Relaxed structures from a DFT study of CH2CHCCH2 adsorbed on Ru(10-15)

They can include metastable forms and reference structures, such as a clean host or a free molecule. Learned potentials proposed many of the starting structures, and made any amorphous part.

A slab (C4H5Ru80), relaxed in rev-vdW-DF2 with the first 40 atoms held:
89
Lattice="12.5651 0 0 -1.1695 10.7792 0 0 0 22.5" pbc="T T F"
Ru 6.883 0.747 6
Ru 6.591 3.442 6
Ru 6.299 6.136 6
Ru 6.006 8.831 6
Ru 0.308 0.034 6.134
Ru 0.016 2.728 6.134
Ru -0.276 5.423 6.134
Ru -0.569 8.118 6.134
Ru 4.544 1.856 6.804
Ru 4.252 4.551 6.804
Ru 3.96 7.246 6.804
Ru 3.667 9.941 6.804
Ru 10.535 1.143 6.937
Ru 10.242 3.838 6.937
Ru 9.95 6.533 6.937
Ru 9.657 9.227 6.937
Ru 2.498 0.271 7.607
Ru 2.205 2.966 7.607
Ru 1.913 5.661 7.607
Ru 1.621 8.355 7.607
Ru 8.196 2.252 7.741
Ru 7.903 4.947 7.741
Ru 7.611 7.642 7.741
Ru 7.318 10.337 7.741
Ru 0.159 1.381 8.411
Ru -0.134 4.075 8.411
Ru -0.426 6.77 8.411
Ru -0.718 9.465 8.411
Ru 6.149 0.667 8.544
Ru 5.857 3.362 8.544
Ru 5.564 6.057 8.544
Ru 5.272 8.752 8.544
Ru 10.385 2.49 9.214
Ru 10.092 5.185 9.214
Ru 9.8 7.88 9.214
Ru 9.508 10.574 9.214
Ru 3.81 1.777 9.348
Ru 3.518 4.471 9.348
Ru 3.225 7.166 9.348
Ru 2.933 9.861 9.348
Ru 8.342 0.896 10.005
Ru 8.058 3.616 10.019
Ru 7.773 6.281 10.021
Ru 7.467 8.991 10.004
Ru 1.768 0.19 10.118
Ru 1.474 2.884 10.114
Ru 1.184 5.582 10.117
Ru 0.887 8.283 10.11
Ru 5.997 2.015 10.8
Ru 5.708 4.712 10.793
Ru 5.412 7.402 10.797
Ru 5.123 10.101 10.793
Ru 11.68 3.975 10.932
Ru 11.39 6.698 10.944
Ru 11.971 1.307 10.952
Ru 11.094 9.379 10.953
Ru 3.928 0.426 11.634
Ru 3.634 3.115 11.643
Ru 3.342 5.815 11.641
Ru 3.055 8.511 11.639
Ru 9.629 2.388 11.704
Ru 9.045 7.803 11.717
Ru 8.753 10.486 11.739
Ru 9.314 5.082 11.885
Ru 1.6 1.525 12.331
Ru 1.301 4.218 12.335
Ru 1.036 6.956 12.327
Ru 0.713 9.638 12.337
Ru 7.534 0.808 12.467
Ru 7.219 3.501 12.476
Ru 6.933 6.217 12.477
Ru 6.663 8.906 12.466
Ru 11.857 2.685 13.111
Ru 11.708 5.38 13.075
Ru 11.322 8.011 13.113
Ru 11.023 10.754 13.093
Ru 5.306 1.93 13.236
Ru 5.005 4.632 13.229
Ru 4.724 7.331 13.233
Ru 4.437 10.021 13.23
C 9.845 4.752 13.913
H 9.356 2.63 14.174
C 10.167 3.37 14.333
H 8.978 7.485 14.296
C 10.003 7.246 14.637
C 10.302 5.826 14.754
H 10.551 3.277 15.369
H 10.285 7.841 15.52
H 10.828 5.52 15.673

A slab (C4H5Ru80), relaxed in rev-vdW-DF2 with the first 40 atoms held:
89
Lattice="12.5651 0 0 -1.1695 10.7792 0 0 0 22.5" pbc="T T F"
Ru 6.883 0.747 6
Ru 6.591 3.442 6
Ru 6.299 6.136 6
Ru 6.006 8.831 6
Ru 0.308 0.034 6.134
Ru 0.016 2.728 6.134
Ru -0.276 5.423 6.134
Ru -0.569 8.118 6.134
Ru 4.544 1.856 6.804
Ru 4.252 4.551 6.804
Ru 3.96 7.246 6.804
Ru 3.667 9.941 6.804
Ru 10.535 1.143 6.937
Ru 10.242 3.838 6.937
Ru 9.95 6.533 6.937
Ru 9.657 9.227 6.937
Ru 2.498 0.271 7.607
Ru 2.205 2.966 7.607
Ru 1.913 5.661 7.607
Ru 1.621 8.355 7.607
Ru 8.196 2.252 7.741
Ru 7.903 4.947 7.741
Ru 7.611 7.642 7.741
Ru 7.318 10.337 7.741
Ru 0.159 1.381 8.411
Ru -0.134 4.075 8.411
Ru -0.426 6.77 8.411
Ru -0.718 9.465 8.411
Ru 6.149 0.667 8.544
Ru 5.857 3.362 8.544
Ru 5.564 6.057 8.544
Ru 5.272 8.752 8.544
Ru 10.385 2.49 9.214
Ru 10.092 5.185 9.214
Ru 9.8 7.88 9.214
Ru 9.508 10.574 9.214
Ru 3.81 1.777 9.348
Ru 3.518 4.471 9.348
Ru 3.225 7.166 9.348
Ru 2.933 9.861 9.348
Ru 8.346 0.903 10.004
Ru 8.059 3.603 10.017
Ru 7.764 6.297 9.979
Ru 7.481 8.987 10.012
Ru 1.767 0.19 10.112
Ru 1.473 2.885 10.114
Ru 1.177 5.579 10.112
Ru 0.885 8.274 10.114
Ru 6 2.012 10.791
Ru 5.706 4.721 10.797
Ru 5.431 7.399 10.781
Ru 5.129 10.107 10.797
Ru 11.972 1.3 10.93
Ru 11.675 3.995 10.935
Ru 11.381 6.689 10.933
Ru 11.09 9.383 10.933
Ru 3.623 3.119 11.645
Ru 3.323 5.813 11.631
Ru 3.032 8.521 11.636
Ru 3.928 0.422 11.661
Ru 9.63 2.405 11.744
Ru 9.325 5.107 11.742
Ru 9.04 7.789 11.74
Ru 8.749 10.492 11.741
Ru 1.578 1.534 12.326
Ru 1.283 4.229 12.323
Ru 0.988 6.919 12.324
Ru 0.697 9.619 12.326
Ru 7.561 0.85 12.46
Ru 7.282 3.495 12.456
Ru 6.984 6.201 12.533
Ru 6.691 8.939 12.49
Ru 11.883 2.652 13.079
Ru 11.592 5.346 13.082
Ru 11.296 8.044 13.078
Ru 11.003 10.739 13.076
Ru 5.311 1.918 13.215
Ru 5.002 4.584 13.245
Ru 4.659 7.352 13.235
Ru 4.432 10.056 13.233
H 7.112 8.805 14.427
C 6.359 6.12 14.502
C 6.001 8.621 14.648
C 6.189 4.787 15.038
H 7.082 4.149 15.063
C 5.731 7.263 15.102
H 5.642 9.428 15.31
H 5.556 4.66 15.935
H 5.135 7.13 16.015

A slab (C4H5Ru80), relaxed in rev-vdW-DF2 with the first 40 atoms held:
89
Lattice="12.5651 0 0 -1.1695 10.7792 0 0 0 22.5" pbc="T T F"
Ru 6.883 0.747 6
Ru 6.591 3.442 6
Ru 6.299 6.136 6
Ru 6.006 8.831 6
Ru 0.308 0.034 6.134
Ru 0.016 2.728 6.134
Ru -0.276 5.423 6.134
Ru -0.569 8.118 6.134
Ru 4.544 1.856 6.804
Ru 4.252 4.551 6.804
Ru 3.96 7.246 6.804
Ru 3.667 9.941 6.804
Ru 10.535 1.143 6.937
Ru 10.242 3.838 6.937
Ru 9.95 6.533 6.937
Ru 9.657 9.227 6.937
Ru 2.498 0.271 7.607
Ru 2.205 2.966 7.607
Ru 1.913 5.661 7.607
Ru 1.621 8.355 7.607
Ru 8.196 2.252 7.741
Ru 7.903 4.947 7.741
Ru 7.611 7.642 7.741
Ru 7.318 10.337 7.741
Ru 0.159 1.381 8.411
Ru -0.134 4.075 8.411
Ru -0.426 6.77 8.411
Ru -0.718 9.465 8.411
Ru 6.149 0.667 8.544
Ru 5.857 3.362 8.544
Ru 5.564 6.057 8.544
Ru 5.272 8.752 8.544
Ru 10.385 2.49 9.214
Ru 10.092 5.185 9.214
Ru 9.8 7.88 9.214
Ru 9.508 10.574 9.214
Ru 3.81 1.777 9.348
Ru 3.518 4.471 9.348
Ru 3.225 7.166 9.348
Ru 2.933 9.861 9.348
Ru 8.347 0.903 10.016
Ru 8.051 3.6 10.007
Ru 7.753 6.289 10.014
Ru 7.462 8.998 9.999
Ru 1.765 0.193 10.107
Ru 1.477 2.886 10.11
Ru 1.184 5.578 10.11
Ru 0.885 8.276 10.108
Ru 6.01 2.011 10.798
Ru 5.703 4.705 10.785
Ru 5.42 7.407 10.786
Ru 5.129 10.11 10.794
Ru 11.97 1.299 10.932
Ru 11.681 3.994 10.929
Ru 11.388 6.689 10.934
Ru 11.093 9.384 10.93
Ru 3.914 0.438 11.64
Ru 3.333 5.819 11.643
Ru 3.026 8.516 11.607
Ru 9.629 2.41 11.743
Ru 3.633 3.125 11.67
Ru 9.35 5.096 11.728
Ru 9.065 7.799 11.698
Ru 8.742 10.487 11.755
Ru 1.583 1.536 12.322
Ru 1.284 4.227 12.325
Ru 1.002 6.925 12.315
Ru 0.694 9.619 12.319
Ru 7.557 0.81 12.479
Ru 7.257 3.504 12.467
Ru 7.021 6.207 12.508
Ru 6.718 8.916 12.524
Ru 11.882 2.654 13.077
Ru 11.595 5.349 13.08
Ru 11.321 8.043 13.083
Ru 11.006 10.737 13.077
Ru 5.314 1.952 13.223
Ru 5.014 4.614 13.222
Ru 4.371 10.085 13.248
Ru 4.641 7.307 13.259
H 8.868 7.137 14.314
C 6.792 7.806 14.296
C 7.824 6.817 14.446
C 4.577 8.739 14.991
C 5.613 7.736 15.125
H 4.997 9.818 15.062
H 7.706 6.055 15.232
H 3.692 8.636 15.629
H 5.562 6.993 15.932

A slab (C4H5Ru80), relaxed in rev-vdW-DF2 with the first 40 atoms held:
89
Lattice="12.5651 0 0 -1.1695 10.7792 0 0 0 22.5" pbc="T T F"
Ru 6.883 0.747 6
Ru 6.591 3.442 6
Ru 6.299 6.136 6
Ru 6.006 8.831 6
Ru 0.308 0.034 6.134
Ru 0.016 2.728 6.134
Ru -0.276 5.423 6.134
Ru -0.569 8.118 6.134
Ru 4.544 1.856 6.804
Ru 4.252 4.551 6.804
Ru 3.96 7.246 6.804
Ru 3.667 9.941 6.804
Ru 10.535 1.143 6.937
Ru 10.242 3.838 6.937
Ru 9.95 6.533 6.937
Ru 9.657 9.227 6.937
Ru 2.498 0.271 7.607
Ru 2.205 2.966 7.607
Ru 1.913 5.661 7.607
Ru 1.621 8.355 7.607
Ru 8.196 2.252 7.741
Ru 7.903 4.947 7.741
Ru 7.611 7.642 7.741
Ru 7.318 10.337 7.741
Ru 0.159 1.381 8.411
Ru -0.134 4.075 8.411
Ru -0.426 6.77 8.411
Ru -0.718 9.465 8.411
Ru 6.149 0.667 8.544
Ru 5.857 3.362 8.544
Ru 5.564 6.057 8.544
Ru 5.272 8.752 8.544
Ru 10.385 2.49 9.214
Ru 10.092 5.185 9.214
Ru 9.8 7.88 9.214
Ru 9.508 10.574 9.214
Ru 3.81 1.777 9.348
Ru 3.518 4.471 9.348
Ru 3.225 7.166 9.348
Ru 2.933 9.861 9.348
Ru 8.343 0.902 10.006
Ru 8.06 3.614 10.021
Ru 7.776 6.288 10.035
Ru 7.467 8.992 10.012
Ru 1.767 0.194 10.119
Ru 1.473 2.88 10.107
Ru 1.183 5.58 10.113
Ru 0.885 8.275 10.117
Ru 5.994 2.015 10.802
Ru 5.703 4.712 10.794
Ru 5.411 7.405 10.793
Ru 5.119 10.098 10.797
Ru 11.963 1.306 10.942
Ru 11.68 3.983 10.944
Ru 11.399 6.694 10.936
Ru 11.094 9.388 10.936
Ru 3.931 0.428 11.631
Ru 3.635 3.109 11.635
Ru 3.336 5.811 11.644
Ru 3.046 8.519 11.638
Ru 9.62 2.39 11.702
Ru 8.74 10.51 11.732
Ru 9.028 7.814 11.779
Ru 9.299 5.087 11.853
Ru 1.559 1.54 12.332
Ru 1.319 4.218 12.319
Ru 1.028 6.92 12.337
Ru 0.694 9.629 12.334
Ru 7.54 0.817 12.471
Ru 7.222 3.499 12.48
Ru 6.906 6.196 12.478
Ru 6.633 8.927 12.472
Ru 11.91 2.662 13.13
Ru 11.698 5.34 13.109
Ru 11.342 8.047 13.078
Ru 11.007 10.762 13.077
Ru 5.306 1.933 13.238
Ru 4.994 4.627 13.231
Ru 4.704 7.331 13.229
Ru 4.423 10.025 13.233
H 8.523 7.65 13.707
C 9.795 5.141 13.916
H 9.958 2.989 14.248
C 9.573 7.684 14.198
C 10.454 3.963 14.478
C 10.065 6.385 14.593
H 9.509 8.462 14.971
H 10.803 4.027 15.52
H 10.519 6.317 15.592

A slab (C4H5Ru80), relaxed in rev-vdW-DF2 with the first 40 atoms held:
89
Lattice="12.5651 0 0 -1.1695 10.7792 0 0 0 22.5" pbc="T T F"
Ru 6.883 0.747 6
Ru 6.591 3.442 6
Ru 6.299 6.136 6
Ru 6.006 8.831 6
Ru 0.308 0.034 6.134
Ru 0.016 2.728 6.134
Ru -0.276 5.423 6.134
Ru -0.569 8.118 6.134
Ru 4.544 1.856 6.804
Ru 4.252 4.551 6.804
Ru 3.96 7.246 6.804
Ru 3.667 9.941 6.804
Ru 10.535 1.143 6.937
Ru 10.242 3.838 6.937
Ru 9.95 6.533 6.937
Ru 9.657 9.227 6.937
Ru 2.498 0.271 7.607
Ru 2.205 2.966 7.607
Ru 1.913 5.661 7.607
Ru 1.621 8.355 7.607
Ru 8.196 2.252 7.741
Ru 7.903 4.947 7.741
Ru 7.611 7.642 7.741
Ru 7.318 10.337 7.741
Ru 0.159 1.381 8.411
Ru -0.134 4.075 8.411
Ru -0.426 6.77 8.411
Ru -0.718 9.465 8.411
Ru 6.149 0.667 8.544
Ru 5.857 3.362 8.544
Ru 5.564 6.057 8.544
Ru 5.272 8.752 8.544
Ru 10.385 2.49 9.214
Ru 10.092 5.185 9.214
Ru 9.8 7.88 9.214
Ru 9.508 10.574 9.214
Ru 3.81 1.777 9.348
Ru 3.518 4.471 9.348
Ru 3.225 7.166 9.348
Ru 2.933 9.861 9.348
Ru 8.343 0.908 10.006
Ru 8.062 3.602 10.017
Ru 7.774 6.3 10.028
Ru 7.474 8.982 10.018
Ru 1.764 0.197 10.11
Ru 1.471 2.883 10.117
Ru 1.177 5.584 10.115
Ru 0.885 8.277 10.115
Ru 5.997 2.014 10.799
Ru 5.704 4.709 10.799
Ru 5.413 7.404 10.799
Ru 5.12 10.097 10.798
Ru 11.965 1.291 10.942
Ru 11.393 6.676 10.935
Ru 11.669 3.99 10.951
Ru 11.093 9.392 10.956
Ru 3.933 0.43 11.628
Ru 3.635 3.118 11.636
Ru 3.329 5.81 11.645
Ru 3.044 8.512 11.644
Ru 9.625 2.39 11.739
Ru 8.743 10.499 11.712
Ru 9.312 5.084 11.805
Ru 9.02 7.794 11.832
Ru 1.571 1.535 12.335
Ru 1.282 4.223 12.333
Ru 0.994 6.925 12.339
Ru 0.743 9.644 12.32
Ru 7.541 0.819 12.472
Ru 7.232 3.483 12.474
Ru 6.92 6.21 12.479
Ru 6.64 8.913 12.48
Ru 11.915 2.636 13.09
Ru 11.632 5.329 13.107
Ru 11.382 8.056 13.123
Ru 11.051 10.727 13.141
Ru 5.304 1.935 13.234
Ru 5.002 4.625 13.23
Ru 4.702 7.331 13.232
Ru 4.429 10.025 13.233
C 9.471 7.201 13.773
C 9.438 5.722 13.872
H 9.173 9.973 14.37
H 8.606 5.291 14.464
H 10.331 5.268 14.508
C 10.1 9.48 14.745
C 10.012 8.033 14.801
H 10.391 7.537 15.706
H 10.514 9.941 15.652
